Relaxed surfaces of La2Mn2Ni15 (R-3m)

Miller indices refer to the conventional cell with roughly a = 8.4 Å, c = 12.3 Å. A slab's termination, or an adsorbate's site, needn't be the most stable one. Unless it was free, the lattice is the bulk crystal's, which may come from another functional.

A (10-11) slab with O added as an adsorbate (8 La, 8 Mn, 60 Ni and 1 O atoms, net moment 61.5 μB), relaxed in r2SCAN with the first 53 atoms held:
77
Lattice="6.3327 0 0 1.5616 12.5688 0 0 0 28.1329" pbc="T T F"
Ni 1.114 6.58 6.732
La 5.063 4.547 7.406
La 5.872 10.706 7.464
Ni 4.823 1.42 7.669
Ni 1.963 4.607 7.655
Ni 5.592 7.664 7.66
Ni 2.773 10.89 7.674
Ni 3.173 6.822 7.921
Ni 1.597 8.591 7.919
Ni 2.368 0.523 7.95
Ni 0.819 2.287 7.95
Ni 3.127 2.759 8.71
Ni 3.89 9.033 8.725
Mn 7.861 12.541 8.977
Mn 7.061 6.236 9.079
Ni 3.944 0.703 9.696
Ni 5.522 2.539 9.685
Ni 1.197 3.821 9.711
Ni 3.206 5.165 9.691
Ni 4.723 6.995 9.72
Ni 6.298 8.83 9.701
Ni 1.965 10.112 9.711
Ni 3.982 11.443 9.684
Mn 1.572 1.388 10.324
Mn 2.36 7.681 10.339
Ni 5.579 4.927 10.609
Ni 6.372 11.226 10.606
Ni 5.511 0.893 11.487
Ni 1.566 5.353 11.503
Ni 6.287 7.176 11.51
Ni 2.348 11.648 11.49
Ni 6.687 3.07 11.826
Ni 3.87 6.257 11.831
Ni 7.464 9.356 11.826
Ni 4.656 12.54 11.818
La 3.528 3.112 11.875
La 4.306 9.405 11.88
Ni 1.171 1.033 12.813
Ni 1.952 7.321 12.82
Ni 5.586 2.097 13.802
La 5.928 5.241 13.758
Ni 2.769 5.283 13.807
Ni 6.362 8.383 13.814
La 6.711 11.517 13.753
Ni 3.554 11.567 13.807
Ni 3.169 1.178 14.123
Ni 1.557 3.001 14.13
Ni 3.945 7.461 14.145
Ni 2.337 9.274 14.143
Ni 3.876 3.427 15.023
Ni 4.645 9.697 15.027
Mn 0.763 0.673 15.294
Mn 1.551 6.965 15.309
Ni 4.733 1.356 15.906
Ni 6.251 3.182 15.94
Ni 1.931 4.538 15.915
Ni 5.522 7.626 15.911
Ni 2.718 10.821 15.914
Ni 4.726 12.087 15.947
Ni 3.94 5.805 15.967
Ni 7.032 9.477 15.961
Mn 2.396 2.125 16.549
Mn 3.149 8.4 16.636
Ni 6.315 5.569 16.87
Ni 7.11 11.891 16.898
Ni 2.279 6.09 17.643
Ni 6.274 1.537 17.712
Ni 3.073 12.354 17.704
Ni 7.098 7.846 17.792
Ni 1.946 10.085 17.945
Ni 3.865 0.714 17.968
Ni 1.164 3.753 17.969
Ni 4.638 6.966 18.001
La 4.394 3.821 18.229
La 5.128 10.178 18.414
Ni 2.008 1.786 18.895
O 5.654 8.139 19

A (10-11) slab with O added as an adsorbate (8 La, 8 Mn, 60 Ni and 1 O atoms, net moment 61.4 μB), relaxed in r2SCAN with the first 53 atoms held:
77
Lattice="6.3327 0 0 1.5616 12.5688 0 0 0 28.1329" pbc="T T F"
Ni 1.114 6.58 6.732
La 5.063 4.547 7.406
La 5.872 10.706 7.464
Ni 4.823 1.42 7.669
Ni 1.963 4.607 7.655
Ni 5.592 7.664 7.66
Ni 2.773 10.89 7.674
Ni 3.173 6.822 7.921
Ni 1.597 8.591 7.919
Ni 2.368 0.523 7.95
Ni 0.819 2.287 7.95
Ni 3.127 2.759 8.71
Ni 3.89 9.033 8.725
Mn 7.861 12.541 8.977
Mn 7.061 6.236 9.079
Ni 3.944 0.703 9.696
Ni 5.522 2.539 9.685
Ni 1.197 3.821 9.711
Ni 3.206 5.165 9.691
Ni 4.723 6.995 9.72
Ni 6.298 8.83 9.701
Ni 1.965 10.112 9.711
Ni 3.982 11.443 9.684
Mn 1.572 1.388 10.324
Mn 2.36 7.681 10.339
Ni 5.579 4.927 10.609
Ni 6.372 11.226 10.606
Ni 5.511 0.893 11.487
Ni 1.566 5.353 11.503
Ni 6.287 7.176 11.51
Ni 2.348 11.648 11.49
Ni 6.687 3.07 11.826
Ni 3.87 6.257 11.831
Ni 7.464 9.356 11.826
Ni 4.656 12.54 11.818
La 3.528 3.112 11.875
La 4.306 9.405 11.88
Ni 1.171 1.033 12.813
Ni 1.952 7.321 12.82
Ni 5.586 2.097 13.802
La 5.928 5.241 13.758
Ni 2.769 5.283 13.807
Ni 6.362 8.383 13.814
La 6.711 11.517 13.753
Ni 3.554 11.567 13.807
Ni 3.169 1.178 14.123
Ni 1.557 3.001 14.13
Ni 3.945 7.461 14.145
Ni 2.337 9.274 14.143
Ni 3.876 3.427 15.023
Ni 4.645 9.697 15.027
Mn 0.763 0.673 15.294
Mn 1.551 6.965 15.309
Ni 4.739 1.373 15.924
Ni 1.927 4.544 15.93
Ni 3.957 5.789 15.945
Ni 5.518 7.643 15.921
Ni 7.028 9.488 15.947
Ni 2.708 10.808 15.904
Ni 4.709 12.091 15.922
Ni 6.258 3.206 15.998
Mn 2.4 2.124 16.54
Mn 3.162 8.4 16.635
Ni 6.342 5.599 16.915
Ni 7.14 11.885 16.91
Ni 2.32 6.183 17.626
Ni 6.306 1.486 17.679
Ni 7.05 7.863 17.691
Ni 3.094 12.283 17.73
Ni 3.851 0.632 17.948
Ni 4.648 6.962 17.947
Ni 1.913 10.029 17.955
Ni 1.209 3.814 18.053
La 5.136 10.217 18.2
La 4.32 3.863 18.463
Ni 2.046 1.726 18.919
O 2.379 3.454 19.477

A (10-11) slab (8 La, 8 Mn and 60 Ni atoms, net moment 60.9 μB), relaxed in r2SCAN with the first 53 atoms held:
76
Lattice="6.3327 0 0 1.5616 12.5688 0 0 0 28.1329" pbc="T T F"
Ni 1.114 6.58 6.732
La 5.063 4.547 7.406
La 5.872 10.706 7.464
Ni 4.823 1.42 7.669
Ni 1.963 4.607 7.655
Ni 5.592 7.664 7.66
Ni 2.773 10.89 7.674
Ni 3.173 6.822 7.921
Ni 1.597 8.591 7.919
Ni 2.368 0.523 7.95
Ni 0.819 2.287 7.95
Ni 3.127 2.759 8.71
Ni 3.89 9.033 8.725
Mn 7.861 12.541 8.977
Mn 7.061 6.236 9.079
Ni 3.944 0.703 9.696
Ni 5.522 2.539 9.685
Ni 1.197 3.821 9.711
Ni 3.206 5.165 9.691
Ni 4.723 6.995 9.72
Ni 6.298 8.83 9.701
Ni 1.965 10.112 9.711
Ni 3.982 11.443 9.684
Mn 1.572 1.388 10.324
Mn 2.36 7.681 10.339
Ni 5.579 4.927 10.609
Ni 6.372 11.226 10.606
Ni 5.511 0.893 11.487
Ni 1.566 5.353 11.503
Ni 6.287 7.176 11.51
Ni 2.348 11.648 11.49
Ni 6.687 3.07 11.826
Ni 3.87 6.257 11.831
Ni 7.464 9.356 11.826
Ni 4.656 12.54 11.818
La 3.528 3.112 11.875
La 4.306 9.405 11.88
Ni 1.171 1.033 12.813
Ni 1.952 7.321 12.82
Ni 5.586 2.097 13.802
La 5.928 5.241 13.758
Ni 2.769 5.283 13.807
Ni 6.362 8.383 13.814
La 6.711 11.517 13.753
Ni 3.554 11.567 13.807
Ni 3.169 1.178 14.123
Ni 1.557 3.001 14.13
Ni 3.945 7.461 14.145
Ni 2.337 9.274 14.143
Ni 3.876 3.427 15.023
Ni 4.645 9.697 15.027
Mn 0.763 0.673 15.294
Mn 1.551 6.965 15.309
Ni 4.735 1.357 15.913
Ni 6.253 3.186 15.944
Ni 1.927 4.535 15.922
Ni 5.513 7.651 15.935
Ni 2.719 10.811 15.921
Ni 4.721 12.092 15.938
Ni 3.933 5.816 15.951
Ni 7.035 9.48 15.952
Mn 2.397 2.119 16.553
Mn 3.157 8.382 16.655
Ni 6.329 5.597 16.924
Ni 7.129 11.89 16.91
Ni 6.285 1.532 17.715
Ni 2.303 6.071 17.683
Ni 7.084 7.831 17.689
Ni 3.087 12.331 17.714
Ni 3.866 0.693 17.972
Ni 1.161 3.749 17.977
Ni 4.635 6.944 17.964
Ni 1.918 10.033 17.959
La 4.391 3.811 18.23
La 5.147 10.216 18.176
Ni 2.014 1.777 18.898

A (10-11) slab (4 La, 4 Mn and 30 Ni atoms, net moment 30.2 μB), relaxed in r2SCAN with the first 13 atoms held:
38
Lattice="6.3327 0 0 -0.7808 6.2844 0 0 0 27.1855" pbc="T T F"
Mn 4.745 1.402 11.581
Ni 0.742 4.939 11.89
Ni 0.823 0.889 12.748
Ni 4.771 5.358 12.748
Ni -0.353 3.064 13.07
La 2.802 3.119 13.119
Ni 2.467 6.257 13.07
Ni 5.162 1.035 14.066
La 0.407 5.235 15.014
Ni 0.742 2.097 15.063
Ni 3.562 5.289 15.063
Ni 3.167 1.18 15.385
Ni 4.771 2.996 15.385
Ni 5.993 0.3 7.978
La 1.251 4.49 8.646
Ni 1.515 1.385 8.907
Ni 4.364 4.61 8.907
Ni 3.939 0.533 9.172
Ni 5.508 2.309 9.172
Ni 3.208 2.76 9.959
Mn -0.728 6.238 10.323
Ni 0.818 2.551 10.936
Ni 3.121 5.158 10.936
Ni 2.388 0.705 10.959
Ni 5.147 3.828 10.959
Ni 2.47 3.412 16.281
Mn 5.56 0.683 16.55
Ni 1.6 1.36 17.175
Ni 0.067 3.181 17.193
Ni 4.4 4.529 17.175
Ni 2.403 5.826 17.193
Mn 3.961 2.095 17.902
Ni -0.012 5.605 18.164
Ni 0.026 1.543 18.938
Ni 4.024 6.068 18.938
Ni 2.474 0.659 19.214
Ni 5.203 3.748 19.214
La 1.949 3.873 19.397

A (0001) slab (6 La, 6 Mn and 45 Ni atoms, net moment 46.5 μB), relaxed in r2SCAN with the first 19 atoms held:
57
Lattice="8.3856 0 0 -4.1928 7.2621 0 0 0 26.819" pbc="T T F"
Mn 0 4.841 11.902
Ni 2.13 1.23 12.572
Ni 6.256 1.23 12.572
Ni 4.193 4.803 12.572
Ni 4.193 0 12.692
Ni -2.096 3.631 12.692
Ni 2.096 3.631 12.692
Ni 0 2.459 12.812
Ni -2.063 6.032 12.812
Ni 2.063 6.032 12.812
Mn 4.193 2.421 13.482
La 0 0 14.55
Ni 2.981 0.323 14.733
Ni 5.404 0.323 14.733
Ni 1.77 2.421 14.733
Ni 6.616 2.421 14.733
Ni 2.981 4.519 14.733
Ni 5.404 4.519 14.733
La 0 4.841 14.917
Mn 0 0 7.651
Ni 4.193 0.019 8.647
Ni 0 2.357 8.632
Ni 2.113 3.622 8.647
Ni 6.273 3.622 8.647
Ni -2.152 6.084 8.632
Ni 2.152 6.084 8.632
Ni 1.996 1.152 8.867
Ni 6.39 1.152 8.867
Ni 4.193 4.957 8.867
Mn 0 4.841 9.234
La 4.193 2.421 10.433
Ni -1.196 2.754 10.669
Ni 1.196 2.754 10.669
Ni -2.406 4.849 10.669
Ni 2.406 4.849 10.669
Ni -1.21 6.921 10.669
Ni 1.21 6.921 10.669
La 0 0 10.792
Mn 4.193 2.421 16.004
Ni 0 2.4 16.6
Ni -2.114 6.062 16.6
Ni 2.114 6.062 16.6
Ni 2.094 1.209 16.743
Ni 6.291 1.209 16.743
Ni 4.193 4.844 16.743
Ni 4.193 0.032 16.931
Ni 2.124 3.615 16.931
Ni 6.262 3.615 16.931
Mn 0 0 17.922
Ni -1.192 2.116 18.68
Ni 1.192 2.116 18.68
Ni -2.956 5.172 18.68
Ni 2.956 5.172 18.68
Ni -1.764 7.236 18.68
Ni 1.764 7.236 18.68
La 0 4.841 18.867
La 4.193 2.421 19.081

A (01-12) slab (6 La, 6 Mn and 45 Ni atoms, net moment 46.6 μB), relaxed in r2SCAN:
57
Lattice="6.3327 0 0 0 8.3856 0 0 0 29.6838" pbc="T T F"
Ni 5.921 2.004 7.946
La 3.547 0.024 8.604
Ni 3.974 3.013 8.921
Mn 0.11 4.261 8.944
Ni 0.394 8.377 8.927
Ni 3.886 5.39 8.958
Ni 1.492 2.089 9.382
Ni 1.534 6.34 9.403
Ni 5.546 6.579 10.058
Ni 5.511 1.763 10.172
Ni 2.334 4.184 10.159
Mn 4.837 4.184 11.048
Ni 3.226 2.114 11.059
Ni 3.253 6.27 11.057
Ni 0.805 5.393 11.54
Ni 4.349 0.003 11.598
Ni 0.828 2.971 11.576
La 1.203 8.379 11.629
Ni 5.149 2.103 12.505
Ni 5.16 6.295 12.476
La 2.824 4.199 13.412
Ni 5.972 4.198 13.352
Ni 3.169 1.212 13.49
Ni 3.174 7.177 13.487
Mn 5.562 0 13.874
Ni 0.738 2.064 13.964
Ni 0.739 6.325 13.956
Ni 4.771 2.425 14.842
Ni 4.771 5.981 14.842
Ni 1.605 8.384 14.842
Ni 2.472 2.064 15.72
Ni 2.471 6.325 15.728
Mn 3.981 0 15.81
Ni 0.041 1.212 16.194
Ni 0.035 7.177 16.197
La 0.386 4.199 16.272
Ni 3.571 4.198 16.332
Ni 4.393 2.103 17.178
Ni 4.382 6.295 17.208
Ni 5.193 0.003 18.086
Ni 2.382 2.971 18.107
Ni 2.405 5.393 18.144
La 2.007 8.379 18.055
Ni 6.316 2.114 18.625
Mn 4.706 4.184 18.636
Ni 6.29 6.27 18.627
Ni 4.031 1.763 19.512
Ni 0.875 4.184 19.525
Ni 3.997 6.579 19.626
Ni 1.718 2.089 20.301
Ni 1.675 6.34 20.281
Mn 3.099 4.261 20.74
Ni 5.656 5.39 20.726
Ni 5.569 3.013 20.763
Ni 2.815 8.377 20.756
La 5.995 0.024 21.08
Ni 3.621 2.004 21.738

A (11-23) slab (8 La, 8 Mn and 60 Ni atoms, net moment 62.6 μB), relaxed in r2SCAN with the first 27 atoms held:
76
Lattice="6.3327 0 0 -0.7808 13.4212 0 0 0 27.7948" pbc="T T F"
Ni 1.523 3.32 12.326
La 1.188 9.987 12.303
Ni 2.386 5.562 12.435
Ni 4.343 10.013 12.372
Ni 5.162 12.273 12.435
Ni 0.428 1.112 12.498
Ni 3.248 7.804 12.544
La 3.583 1.138 12.567
Ni 5.552 3.292 13.28
Mn 4.745 5.896 13.331
Ni 0.823 7.169 13.28
Ni 3.167 11.788 13.67
Ni 0.742 12.749 13.811
Ni 5.162 8.343 13.897
Ni 3.248 3.937 13.984
Ni 0.823 4.899 14.125
Ni 3.167 9.517 14.515
Mn 5.578 10.791 14.463
Ni 4.771 13.395 14.515
La 1.188 2.128 15.228
Ni 4.343 2.154 15.297
Ni 0.742 8.883 15.25
Ni 5.162 4.414 15.36
Ni -0.353 6.674 15.423
Ni 1.605 11.125 15.36
La 2.802 6.7 15.491
Ni 2.467 13.366 15.469
Ni 4.693 0.729 8.026
Ni 2.254 1.674 8.155
Mn 0.115 12.986 8.476
Ni -0.034 2.206 8.725
Ni 3.917 11.931 8.829
La 2.056 4.546 9.288
Ni 5.189 4.446 9.513
La 3.613 8.916 9.533
Ni 3.14 0.02 9.586
Ni -0.339 6.697 9.568
Ni 1.547 11.146 9.557
Ni 3.988 2.324 9.675
Ni 0.399 9.032 9.771
Ni 5.558 11.135 10.241
Mn 5.601 0.324 10.378
Ni 1.596 1.68 10.397
Ni 3.971 6.228 10.761
Ni 1.535 7.221 10.905
Ni 5.927 2.789 10.993
Ni 3.245 11.782 11.115
Ni 0.797 12.784 11.233
Mn 0.051 5.226 11.529
Ni 3.909 3.954 11.592
Ni 5.524 7.846 11.587
Ni 4.801 8.838 16.216
Ni 0.078 12.734 16.203
Mn 3.942 11.464 16.266
Ni 3.174 3.91 16.549
Ni 0.754 4.914 16.711
Ni 5.172 0.483 16.801
Ni 2.46 9.472 16.894
Ni 0.022 10.459 17.037
Ni 3.174 1.605 17.404
Mn 5.497 2.959 17.42
Ni 4.795 5.576 17.426
Ni 0.773 0.959 18.116
Ni 3.634 7.696 18.084
Ni 1.625 3.269 18.236
Ni 4.335 10.012 18.23
Ni 2.486 5.525 18.296
La 0.444 7.768 18.304
Ni 5.141 12.253 18.28
La 1.936 12.153 18.503
Ni 0.002 4.799 19.019
Ni 4.806 1.056 19.073
Mn 3.879 3.642 19.382
Ni 2.495 1.575 19.645
Ni 4.403 6.072 19.62
Ni 0.081 2.545 19.775
